Relaxed crystal structures

K2Dy4Cu4S9 (C2/m), relaxed in PBE:
{"group": "C2/m", "cell": {"a": 13.79, "b": 3.953, "c": 15.933, "beta": 109.79}, "sites": [["K", "4i", 0.0279, 0, 0.7697], ["Dy", "4i", 0.2329, 0, 0.6041], ["Dy", "4i", 0.3451, 0, 0.9455], ["Cu", "4i", 0.2456, 0, 0.2283], ["Cu", "4i", 0.4299, 0, 0.5386], ["S", "2a", 0, 0, 0], ["S", "4i", 0.137, 0, 0.4241], ["S", "4i", 0.2995, 0, 0.1032], ["S", "4i", 0.3485, 0, 0.7783], ["S", "4i", 0.3909, 0, 0.3741]]}

K2Cu2ZrS4 (P42/mcm), relaxed in PBE:
{"group": "P4_2/mcm", "cell": {"a": 5.716, "c": 13.152}, "sites": [["K", "4i", 0.2609, 0.2609, 0], ["Cu", "4e", 0, 0.5, 0.25], ["Zr", "2b", 0, 0, 0.25], ["S", "8o", 0.2495, 0.2495, 0.3503]]}

KCuPtS3 (Cmcm), relaxed in PBE:
{"group": "Cmcm", "cell": {"a": 3.702, "b": 13.844, "c": 9.957}, "sites": [["K", "4c", 0, 0.7405, 0.25], ["Cu", "4c", 0, 0.4518, 0.25], ["Pt", "4a", 0, 0, 0], ["S", "8f", 0, 0.3893, 0.0378], ["S", "4c", 0, 0.0496, 0.25]]}
